Relaxed structures from a DFT study of SiH2(NEt2)2 adsorbed on α-cristobalite SiO2(101) with 4.9 Si-CH3 per nm²

They can include metastable forms and reference structures, such as a clean host or a free molecule. Learned potentials proposed many of the starting structures, and made any amorphous part.

A slab (C16H54N2O56Si33), relaxed in r2SCAN+rVV10 with the first 40 atoms held:
161
Lattice="12.8567 0 0 -2.0524 12.6918 0 0 0 33" pbc="T T F"
H 7.08 2.814 5
H 3.353 5.987 5
H -0.375 9.16 5
H 8.755 12.333 5
H 1.73 0.184 5.474
H 10.859 3.357 5.474
H 7.132 6.53 5.474
H 3.405 9.703 5.474
O 5.86 1.102 6.332
O 2.133 4.275 6.332
O 11.262 7.448 6.332
O 7.535 10.621 6.332
Si 6.589 2.542 6.355
Si 2.862 5.715 6.355
Si -0.866 8.888 6.355
Si 8.264 12.061 6.355
Si 2.254 0.294 6.843
O 9.267 0.518 6.773
Si 11.383 3.467 6.843
O 5.539 3.691 6.773
Si 7.656 6.64 6.843
O 1.812 6.864 6.773
Si 3.929 9.813 6.843
O 10.941 10.037 6.773
O 0 2.816 6.898
O 9.129 5.989 6.898
O 5.402 9.162 6.898
O 1.675 12.335 6.898
Si 5.232 0.017 7.345
O 2.383 1.84 7.29
Si 1.505 3.19 7.345
O 11.512 5.013 7.29
Si 10.634 6.363 7.345
O 7.785 8.186 7.29
Si 6.907 9.536 7.345
O 4.058 11.358 7.29
O 7.806 2.577 7.414
O 4.078 5.75 7.414
O 0.351 8.923 7.414
O 9.48 12.096 7.414
Si 9.103 1.719 7.844
Si 5.374 4.893 7.84
Si 1.648 8.066 7.84
Si 10.778 11.24 7.842
O 10.408 2.672 7.866
O 6.681 5.844 7.866
O 2.954 9.018 7.865
O -0.773 12.191 7.865
O 5.277 0.638 8.839
O 1.545 3.814 8.84
O 10.682 6.977 8.841
O 6.95 10.146 8.844
O 8.898 1.12 9.327
O 5.15 4.29 9.316
O 1.433 7.463 9.318
O 10.568 10.65 9.327
Si 4.745 0.336 10.332
O 0.284 2.061 10.305
Si 1.014 3.501 10.332
O 9.402 5.246 10.333
Si 10.144 6.68 10.332
Si 6.418 9.856 10.339
O 1.956 11.591 10.321
O 5.671 8.425 10.351
O 11.005 0.588 10.844
Si 9.536 1.256 10.804
O 3.697 1.478 10.782
O 7.271 3.746 10.794
Si 5.806 4.424 10.783
O -0.033 4.64 10.8
O 3.549 6.921 10.816
Si 2.083 7.597 10.788
O 9.099 7.831 10.763
O -0.175 10.108 10.828
Si -1.644 10.778 10.8
O 5.38 11.012 10.774
O 5.958 5.971 11.234
O 2.231 9.145 11.238
Si 12.502 0.983 11.342
O 9.677 2.805 11.254
Si 8.755 4.141 11.328
Si 5.038 7.308 11.342
Si 1.323 10.49 11.331
O -1.507 12.32 11.276
O 5.954 0.366 11.408
O 2.226 3.527 11.408
O 11.354 6.705 11.408
O 7.631 9.88 11.413
O 8.566 0.493 11.842
O 4.845 3.658 11.828
O 1.117 6.829 11.826
O 10.251 9.991 11.83
Si 3.544 2.688 11.856
Si -0.186 5.864 11.86
Si 8.944 9.028 11.851
Si 5.216 12.211 11.859
C 12.461 1.688 13.041
H 11.725 2.495 13.058
C 8.637 4.755 13.062
H 7.844 5.502 13.125
C 4.958 7.892 13.09
C 1.272 11.121 13.064
H 4.162 8.632 13.193
H 0.407 11.777 13.176
H 0.565 2.116 13.333
H 2.159 11.696 13.326
H 9.56 5.212 13.421
H 5.887 8.354 13.426
C 3.382 2.078 13.588
C -0.359 5.29 13.603
H 7.984 7.633 13.645
C 8.781 8.371 13.563
C 5.017 11.569 13.572
H 2.589 1.339 13.702
H 8.374 3.933 13.731
H 11.663 4.603 13.742
H 4.142 10.926 13.671
H 12.174 0.952 13.795
H 4.73 7.058 13.757
H 1.171 10.301 13.778
H 5.895 10.983 13.849
H 4.321 1.613 13.9
H 0.552 4.777 13.919
H 9.716 7.889 13.86
H 10.416 11.138 14.022
H 8.184 11.63 13.992
H 3.177 2.908 14.269
H -0.509 6.146 14.264
H 8.572 9.172 14.274
H 4.927 12.39 14.287
H 9.918 1.622 14.392
H -1.138 12.048 14.75
H -0.843 9.551 14.926
H 8.321 2.019 14.99
C 10.875 11.387 14.983
C 9.335 1.736 15.311
Si 8.218 11.848 15.465
H 9.963 3.792 15.596
C -1.46 10.109 15.634
N 9.89 12.115 15.774
H 10.568 9.467 15.939
N 9.274 0.445 15.979
H 0.423 1.75 16.196
C 9.934 2.855 16.156
H 7.627 10.655 16.151
H 1.609 0.482 16.516
H 10.952 2.602 16.457
H -0.851 10.318 16.516
C 0.7 0.954 16.891
H 7.499 1.079 16.851
H 5.666 12.032 16.853
C 8.244 0.29 17.002
C 10.362 12.648 17.046
H 9.343 3.027 17.058
H 11.568 0.454 17.525
H 10.674 11.842 17.727
H 0.94 1.403 17.856
C 8.767 0.341 18.433
H 9.288 1.278 18.634
H 7.415 12.214 18.611
H 7.947 0.242 19.149

A slab (C16H54N2O56Si33), relaxed in r2SCAN+rVV10 with the first 40 atoms held:
161
Lattice="12.8567 0 0 -2.0524 12.6918 0 0 0 33" pbc="T T F"
H 7.08 2.814 5
H 3.353 5.987 5
H -0.375 9.16 5
H 8.755 12.333 5
H 1.73 0.184 5.474
H 10.859 3.357 5.474
H 7.132 6.53 5.474
H 3.405 9.703 5.474
O 5.86 1.102 6.332
O 2.133 4.275 6.332
O 11.262 7.448 6.332
O 7.535 10.621 6.332
Si 6.589 2.542 6.355
Si 2.862 5.715 6.355
Si -0.866 8.888 6.355
Si 8.264 12.061 6.355
Si 2.254 0.294 6.843
O 9.267 0.518 6.773
Si 11.383 3.467 6.843
O 5.539 3.691 6.773
Si 7.656 6.64 6.843
O 1.812 6.864 6.773
Si 3.929 9.813 6.843
O 10.941 10.037 6.773
O 0 2.816 6.898
O 9.129 5.989 6.898
O 5.402 9.162 6.898
O 1.675 12.335 6.898
Si 5.232 0.017 7.345
O 2.383 1.84 7.29
Si 1.505 3.19 7.345
O 11.512 5.013 7.29
Si 10.634 6.363 7.345
O 7.785 8.186 7.29
Si 6.907 9.536 7.345
O 4.058 11.358 7.29
O 7.806 2.577 7.414
O 4.078 5.75 7.414
O 0.351 8.923 7.414
O 9.48 12.096 7.414
Si 9.104 1.72 7.842
Si 5.376 4.893 7.844
Si 1.647 8.066 7.839
Si 10.777 11.239 7.841
O 10.408 2.673 7.866
O 6.681 5.846 7.865
O 2.954 9.017 7.866
O -0.774 12.191 7.865
O 5.272 0.629 8.843
O 1.553 3.813 8.84
O 10.672 6.974 8.845
O 6.958 10.156 8.838
O 8.898 1.123 9.325
O 5.173 4.301 9.329
O 1.418 7.466 9.316
O 10.562 10.638 9.32
Si 4.739 0.345 10.34
O 0.265 2.087 10.315
Si 1.014 3.517 10.331
Si 10.147 6.69 10.344
O 5.685 8.425 10.328
Si 6.417 9.863 10.328
O 9.401 5.258 10.363
O 1.933 11.61 10.354
O 11.008 0.587 10.842
Si 9.539 1.257 10.799
O 3.706 1.505 10.776
Si 5.809 4.443 10.807
O -0.026 4.668 10.777
O 3.547 6.931 10.777
Si 2.081 7.606 10.779
O 9.112 7.849 10.783
O -0.184 10.096 10.821
Si -1.645 10.781 10.79
O 5.367 11.013 10.752
O 7.274 3.768 10.851
O 2.229 9.154 11.226
O -1.485 12.332 11.225
Si 12.508 0.98 11.33
O 9.679 2.803 11.259
O 5.951 5.991 11.262
Si 5.026 7.327 11.324
Si 1.306 10.488 11.343
O 5.953 0.37 11.411
O 2.216 3.536 11.417
Si 8.769 4.148 11.365
O 11.364 6.722 11.413
O 7.623 9.898 11.408
O 8.572 0.478 11.83
O 4.832 3.686 11.841
O 1.127 6.84 11.831
O 10.239 10.034 11.838
Si 5.213 12.207 11.845
Si 3.542 2.703 11.862
Si -0.177 5.875 11.856
Si 8.942 9.058 11.856
C 4.876 7.966 13.044
H 4.171 8.799 13.043
C 12.482 1.611 13.063
C 8.721 4.751 13.107
C 1.224 11.072 13.091
H 11.627 2.277 13.188
H 7.894 5.454 13.226
H 0.391 11.77 13.202
H 0.525 2.175 13.309
H 9.638 5.264 13.398
H 2.131 11.586 13.412
H 5.818 8.32 13.464
C 3.386 2.075 13.586
C -0.343 5.26 13.585
C 8.755 8.44 13.581
C 5.044 11.54 13.551
H 2.556 1.381 13.713
H 11.712 4.531 13.697
H 4.476 7.192 13.701
H 7.952 7.708 13.665
H 4.189 10.872 13.65
H 12.383 0.794 13.781
H 8.558 3.92 13.797
H 1.05 10.231 13.767
H 5.942 10.976 13.812
H 4.305 1.554 13.863
H 0.59 4.782 13.894
H 9.681 7.961 13.909
H 8.888 1.437 14.123
H 6.724 2.167 14.187
H 3.252 2.905 14.285
H -0.536 6.09 14.268
H 8.542 9.265 14.264
H 4.926 12.345 14.277
H 5.805 5.339 14.518
H 8.398 12.366 14.601
H 10.213 2.178 14.999
C 9.371 1.48 15.102
H 6.532 6.684 15.415
C 9.911 0.095 15.453
C 5.958 5.76 15.515
Si 6.736 2.123 15.681
H 7.041 12.109 15.705
H 4.982 6.027 15.924
H 7.704 4.612 16.007
H 5.867 0.981 16.105
N 8.405 2.007 16.057
H 10.598 0.126 16.302
C 6.697 4.77 16.403
N 6.054 3.464 16.496
H 4.028 4.064 16.527
H 4.352 2.414 17.018
H 10.957 2.666 17.071
C 4.729 3.437 17.097
H 9.86 4.047 17.164
C 8.873 2.135 17.432
H 6.83 5.198 17.405
C 10.076 3.061 17.579
H 9.121 1.151 17.855
H 8.043 2.528 18.025
H 10.329 3.178 18.634
C 4.713 3.87 18.558
H 5.004 4.914 18.677
H 3.708 3.761 18.972
H 5.397 3.256 19.148

A slab (C16H54N2O56Si33), relaxed in r2SCAN+rVV10 with the first 40 atoms held:
161
Lattice="12.8567 0 0 -2.0524 12.6918 0 0 0 33" pbc="T T F"
H 7.08 2.814 5
H 3.353 5.987 5
H -0.375 9.16 5
H 8.755 12.333 5
H 1.73 0.184 5.474
H 10.859 3.357 5.474
H 7.132 6.53 5.474
H 3.405 9.703 5.474
O 5.86 1.102 6.332
O 2.133 4.275 6.332
O 11.262 7.448 6.332
O 7.535 10.621 6.332
Si 6.589 2.542 6.355
Si 2.862 5.715 6.355
Si -0.866 8.888 6.355
Si 8.264 12.061 6.355
Si 2.254 0.294 6.843
O 9.267 0.518 6.773
Si 11.383 3.467 6.843
O 5.539 3.691 6.773
Si 7.656 6.64 6.843
O 1.812 6.864 6.773
Si 3.929 9.813 6.843
O 10.941 10.037 6.773
O 0 2.816 6.898
O 9.129 5.989 6.898
O 5.402 9.162 6.898
O 1.675 12.335 6.898
Si 5.232 0.017 7.345
O 2.383 1.84 7.29
Si 1.505 3.19 7.345
O 11.512 5.013 7.29
Si 10.634 6.363 7.345
O 7.785 8.186 7.29
Si 6.907 9.536 7.345
O 4.058 11.358 7.29
O 7.806 2.577 7.414
O 4.078 5.75 7.414
O 0.351 8.923 7.414
O 9.48 12.096 7.414
Si 9.103 1.719 7.84
Si 5.377 4.893 7.844
Si 1.648 8.065 7.841
Si 10.777 11.239 7.841
O 10.408 2.671 7.866
O 6.681 5.846 7.865
O 2.953 9.018 7.865
O -0.774 12.191 7.865
O 5.276 0.629 8.843
O 1.548 3.8 8.843
O 10.683 6.996 8.835
O 6.941 10.149 8.844
O 8.886 1.115 9.317
O 5.177 4.304 9.331
O 1.434 7.461 9.319
O 10.563 10.638 9.32
Si 4.745 0.345 10.34
Si 1.016 3.517 10.338
O 9.404 5.253 10.285
Si 10.144 6.688 10.324
Si 6.415 9.862 10.342
O 0.275 2.083 10.362
O 5.669 8.43 10.355
O 1.947 11.607 10.359
O 11.005 0.577 10.807
Si 9.542 1.259 10.783
O 3.701 1.5 10.767
Si 5.816 4.442 10.807
O -0.026 4.672 10.765
O 3.545 6.922 10.823
Si 2.082 7.602 10.79
O 9.098 7.828 10.784
O -0.175 10.099 10.812
Si -1.641 10.773 10.789
O 5.381 11.018 10.791
O 7.284 3.771 10.852
O 9.7 2.811 11.215
O 2.236 9.152 11.23
O -1.495 12.321 11.241
Si 12.491 0.963 11.345
Si 8.794 4.156 11.315
O 5.951 5.986 11.273
Si 1.312 10.485 11.344
O 5.957 0.381 11.413
O 2.23 3.557 11.409
O 11.347 6.705 11.409
Si 5.028 7.325 11.358
O 7.634 9.89 11.407
O 8.576 0.509 11.833
Si 3.54 2.7 11.85
O 4.846 3.662 11.836
O 1.109 6.847 11.833
O 10.253 10.004 11.829
Si -0.186 5.87 11.851
Si 8.946 9.041 11.856
Si 5.223 12.23 11.863
C 8.808 4.82 13.032
C 12.391 1.544 13.094
H 8.029 5.578 13.124
C 4.924 7.958 13.085
H 4.139 8.715 13.136
C 1.228 11.057 13.096
H 11.558 2.242 13.201
H 0.4 11.759 13.214
H 9.758 5.299 13.268
H 0.44 2.053 13.425
H 5.852 8.419 13.426
H 2.14 11.558 13.42
H 2.524 1.345 13.639
C 3.343 2.061 13.565
C -0.339 5.227 13.569
C 8.776 8.447 13.591
C 5.057 11.633 13.597
H 11.704 4.511 13.681
H 7.942 7.758 13.73
H 4.241 10.923 13.724
H 12.208 0.699 13.763
H 8.618 4.042 13.773
H 0.589 4.723 13.845
H 4.666 7.162 13.787
H 1.048 10.21 13.761
H 4.258 1.557 13.885
H 9.69 7.934 13.9
H 5.981 11.139 13.907
H 4.846 4.762 14.211
H 3.147 2.877 14.266
H 6.467 2.952 14.268
H -0.499 6.042 14.278
H 8.626 9.296 14.262
H 4.887 12.476 14.271
H 6.415 5.464 14.512
H 2.809 5.505 14.672
C 5.644 4.83 14.96
C 6.225 3.444 15.215
H 9.715 5.809 15.593
H 5.511 2.811 15.746
C 2.697 5.734 15.735
H 7.131 3.514 15.819
H 2.715 6.821 15.843
H 1.715 5.373 16.05
H 6.302 7.914 16.056
N 5.144 5.486 16.163
H 10.817 6.986 16.331
H 3.714 4.002 16.525
C 10.002 6.287 16.531
H 8.536 7.852 16.477
C 3.803 5.096 16.57
Si 6.055 6.722 16.916
C 8.817 7.028 17.137
H 10.39 5.516 17.2
N 7.638 6.191 17.315
H 3.665 5.37 17.619
H 8.537 4.344 17.775
H 5.205 7.111 18.08
H 9.127 7.487 18.087
H 6.845 4.49 18.188
C 7.794 5.035 18.192
C 8.175 5.384 19.627
H 9.16 5.851 19.68
H 7.449 6.073 20.063
H 8.206 4.482 20.241

A slab (C16H54N2O56Si33), relaxed in r2SCAN+rVV10 with the first 40 atoms held:
161
Lattice="12.8567 0 0 -2.0524 12.6918 0 0 0 33" pbc="T T F"
H 7.08 2.814 5
H 3.353 5.987 5
H -0.375 9.16 5
H 8.755 12.333 5
H 1.73 0.184 5.474
H 10.859 3.357 5.474
H 7.132 6.53 5.474
H 3.405 9.703 5.474
O 5.86 1.102 6.332
O 2.133 4.275 6.332
O 11.262 7.448 6.332
O 7.535 10.621 6.332
Si 6.589 2.542 6.355
Si 2.862 5.715 6.355
Si -0.866 8.888 6.355
Si 8.264 12.061 6.355
Si 2.254 0.294 6.843
O 9.267 0.518 6.773
Si 11.383 3.467 6.843
O 5.539 3.691 6.773
Si 7.656 6.64 6.843
O 1.812 6.864 6.773
Si 3.929 9.813 6.843
O 10.941 10.037 6.773
O 0 2.816 6.898
O 9.129 5.989 6.898
O 5.402 9.162 6.898
O 1.675 12.335 6.898
Si 5.232 0.017 7.345
O 2.383 1.84 7.29
Si 1.505 3.19 7.345
O 11.512 5.013 7.29
Si 10.634 6.363 7.345
O 7.785 8.186 7.29
Si 6.907 9.536 7.345
O 4.058 11.358 7.29
O 7.806 2.577 7.414
O 4.078 5.75 7.414
O 0.351 8.923 7.414
O 9.48 12.096 7.414
Si 9.104 1.719 7.845
Si 5.375 4.893 7.84
Si 1.648 8.066 7.841
Si 10.777 11.239 7.84
O 10.408 2.674 7.864
O 6.68 5.846 7.866
O 2.954 9.018 7.866
O -0.773 12.189 7.865
O 5.271 0.624 8.845
O 1.555 3.831 8.832
O 10.665 6.974 8.845
O 6.959 10.144 8.841
O 8.906 1.126 9.33
O 5.161 4.289 9.318
O 1.431 7.472 9.323
O 10.558 10.639 9.32
Si 4.731 0.355 10.341
O 0.246 2.102 10.267
Si 1 3.53 10.316
Si 10.131 6.715 10.345
Si 6.409 9.889 10.335
O 9.36 5.298 10.38
O 5.652 8.466 10.379
O 1.925 11.62 10.37
O 5.38 11.07 10.718
Si 9.534 1.284 10.811
O 3.697 1.522 10.758
O 7.26 3.758 10.841
Si 5.799 4.444 10.791
O -0.039 4.681 10.768
O 3.542 6.941 10.823
Si 2.076 7.615 10.795
O 9.115 7.895 10.774
O -0.194 10.106 10.827
Si -1.65 10.801 10.788
O 10.999 0.606 10.874
O 9.682 2.838 11.24
O 5.959 5.997 11.216
O 2.22 9.164 11.245
O -1.483 12.356 11.201
Si 12.513 1.006 11.312
O 5.935 0.391 11.423
O 2.196 3.54 11.408
Si 8.746 4.162 11.363
O 11.348 6.734 11.413
Si 5.031 7.325 11.35
O 7.614 9.927 11.418
Si 1.294 10.496 11.355
O 8.542 0.538 11.843
Si 3.528 2.715 11.847
O 4.814 3.704 11.835
O 1.109 6.849 11.835
O 10.23 10.074 11.849
Si 5.208 12.235 11.839
Si -0.194 5.883 11.852
Si 8.938 9.092 11.859
C 12.556 1.678 13.023
C 8.66 4.733 13.117
C 4.95 7.864 13.113
C 1.194 11.076 13.106
H 0.616 2.234 13.221
H 11.718 2.36 13.166
H 7.807 5.403 13.242
H 4.146 8.589 13.243
H 0.344 11.753 13.214
H 9.557 5.269 13.431
H 2.088 11.61 13.431
H 5.876 8.326 13.457
C 5.032 11.509 13.519
C 3.376 2.073 13.568
C -0.371 5.267 13.58
C 8.763 8.466 13.583
H 4.156 10.864 13.588
H 2.586 1.329 13.669
H 11.666 4.557 13.692
H 7.999 7.694 13.669
H 5.913 10.904 13.745
H 12.474 0.889 13.771
H 8.522 3.879 13.784
H 4.736 7.005 13.753
H 1.036 10.228 13.777
H 4.319 1.608 13.863
H 0.55 4.77 13.894
H 9.71 8.041 13.923
H 7.89 12.33 14.151
H 3.171 2.886 14.269
H -0.548 6.104 14.26
H 8.501 9.284 14.258
H 4.962 12.282 14.285
H 6.848 2.006 14.624
H 9.936 11.4 14.626
H 10.114 2.014 14.786
Si 10.039 0.607 15.273
H -1.559 12.066 15.5
C 10.267 11.705 15.624
C 6.602 1.967 15.689
H 5.937 1.115 15.852
H 6.047 2.873 15.943
H -0.258 2.624 16.004
N 11.46 0.092 16.089
H 1.03 1.442 16.247
H 10.926 9.713 16.158
N 8.645 0.646 16.266
H 8.506 2.721 16.332
H 6.493 11.26 16.365
C 7.871 1.852 16.527
C 10.262 10.49 16.545
H 9.255 10.074 16.622
C 0.176 1.927 16.724
H 5.041 12.075 16.899
C 6.136 12.127 16.934
C 11.991 0.906 17.176
H 7.613 1.895 17.593
H 0.551 2.5 17.575
H 10.599 10.746 17.551
H 11.152 1.428 17.651
H 12.416 0.258 17.951
C 6.619 12.01 18.376
H 7.709 11.969 18.404
H 6.226 11.106 18.848
H 8.348 0.174 18.972

A slab (C8H32O56Si32), relaxed in r2SCAN+rVV10 with the first 40 atoms held:
128
Lattice="12.8567 0 0 -2.0524 12.6918 0 0 0 26" pbc="T T F"
H 7.08 2.814 5
H 3.353 5.987 5
H -0.375 9.16 5
H 8.755 12.333 5
H 1.73 0.184 5.474
H 10.859 3.357 5.474
H 7.132 6.53 5.474
H 3.405 9.703 5.474
O 5.86 1.102 6.332
O 2.133 4.275 6.332
O 11.262 7.448 6.332
O 7.535 10.621 6.332
Si 6.589 2.542 6.355
Si 2.862 5.715 6.355
Si -0.866 8.888 6.355
Si 8.264 12.061 6.355
Si 2.254 0.294 6.843
O 9.267 0.518 6.773
Si 11.383 3.467 6.843
O 5.539 3.691 6.773
Si 7.656 6.64 6.843
O 1.812 6.864 6.773
Si 3.929 9.813 6.843
O 10.941 10.037 6.773
O 0 2.816 6.898
O 9.129 5.989 6.898
O 5.402 9.162 6.898
O 1.675 12.335 6.898
Si 5.232 0.017 7.345
O 2.383 1.84 7.29
Si 1.505 3.19 7.345
O 11.512 5.013 7.29
Si 10.634 6.363 7.345
O 7.785 8.186 7.29
Si 6.907 9.536 7.345
O 4.058 11.358 7.29
O 7.806 2.577 7.414
O 4.078 5.75 7.414
O 0.351 8.923 7.414
O 9.48 12.096 7.414
Si 9.103 1.72 7.841
Si 5.375 4.893 7.841
Si 1.648 8.066 7.841
Si 10.778 11.239 7.841
O 10.408 2.672 7.865
O 6.68 5.846 7.865
O 2.954 9.018 7.865
O -0.774 12.191 7.865
O 5.276 0.632 8.842
O 1.549 3.806 8.841
O 10.678 6.979 8.842
O 6.951 10.151 8.842
O 8.891 1.121 9.322
O 5.164 4.294 9.322
O 1.437 7.467 9.321
O 10.566 10.64 9.321
Si 4.744 0.362 10.34
Si 1.017 3.536 10.34
Si 10.146 6.708 10.34
Si 6.419 9.881 10.341
O 0.263 2.11 10.365
O 9.392 5.282 10.365
O 5.665 8.455 10.366
O 1.938 11.628 10.365
O 11.006 0.59 10.82
Si 9.543 1.273 10.79
O 3.712 1.528 10.766
O 7.279 3.763 10.82
Si 5.816 4.446 10.79
O -0.015 4.701 10.766
O 3.552 6.936 10.82
Si 2.089 7.619 10.79
O 9.114 7.873 10.766
O -0.175 10.109 10.819
Si -1.638 10.792 10.789
O 5.387 11.047 10.766
O 9.698 2.824 11.223
O 5.97 5.997 11.223
O 2.244 9.17 11.223
O -1.484 12.343 11.222
Si 12.495 0.98 11.346
Si 8.768 4.152 11.346
Si 5.04 7.325 11.347
Si 1.313 10.498 11.346
O 5.957 0.395 11.414
O 2.229 3.567 11.414
O 11.358 6.74 11.414
O 7.632 9.913 11.414
O 8.574 0.525 11.84
O 4.846 3.698 11.84
O 1.119 6.871 11.84
O 10.249 10.044 11.84
Si 3.549 2.724 11.854
Si -0.179 5.897 11.854
Si 8.951 9.07 11.854
Si 5.224 12.243 11.854
C 12.413 1.548 13.1
C 8.685 4.721 13.099
C 4.957 7.893 13.1
C 1.23 11.067 13.099
H 11.578 2.24 13.222
H 7.866 5.434 13.214
H 4.133 8.6 13.217
H 0.405 11.773 13.216
H 0.464 2.059 13.421
H 9.602 5.211 13.429
H 5.87 8.39 13.428
H 2.144 11.565 13.426
C 3.38 2.087 13.573
C -0.346 5.26 13.573
C 8.784 8.434 13.574
C 5.056 11.606 13.573
H 2.575 1.36 13.67
H 11.714 4.523 13.668
H 7.978 7.707 13.672
H 4.251 10.878 13.671
H 12.244 0.698 13.766
H 8.49 3.876 13.763
H 4.769 7.047 13.764
H 1.044 10.221 13.764
H 4.31 1.601 13.877
H 0.588 4.785 13.88
H 9.714 7.947 13.876
H 5.986 11.121 13.876
H 3.188 2.906 14.27
H -0.55 6.077 14.269
H 8.593 9.253 14.27
H 4.863 12.425 14.27

The free adsorbate (C8H22N2Si), relaxed in r2SCAN+rVV10:
33
C8H22N2Si
Si -0.777 -1.158 -0.642
H -1.34 -2.174 0.296
H -0.955 -1.644 -2.041
C -2.511 0.401 2.095
C -2.83 0.241 0.613
N -1.651 0.262 -0.248
C -1.398 1.501 -0.967
C -1.067 2.689 -0.071
H -1.879 -0.423 2.434
H -1.979 1.332 2.289
H -3.425 0.392 2.694
H -3.377 -0.696 0.47
H -3.508 1.038 0.286
H -0.56 1.327 -1.649
H -2.265 1.756 -1.595
H -0.205 2.468 0.561
H -1.907 2.944 0.578
H -0.838 3.569 -0.676
C 2.634 -2.656 -0.964
C 1.863 -1.443 -1.476
N 0.912 -0.888 -0.524
C 1.47 -0.36 0.716
C 2.469 0.771 0.503
H 1.948 -3.45 -0.663
H 3.257 -2.405 -0.104
H 3.291 -3.046 -1.743
H 2.574 -0.667 -1.786
H 1.306 -1.723 -2.373
H 0.634 0.014 1.314
H 1.943 -1.156 1.308
H 3.378 0.424 0.01
H 2.031 1.561 -0.11
H 2.761 1.2 1.463
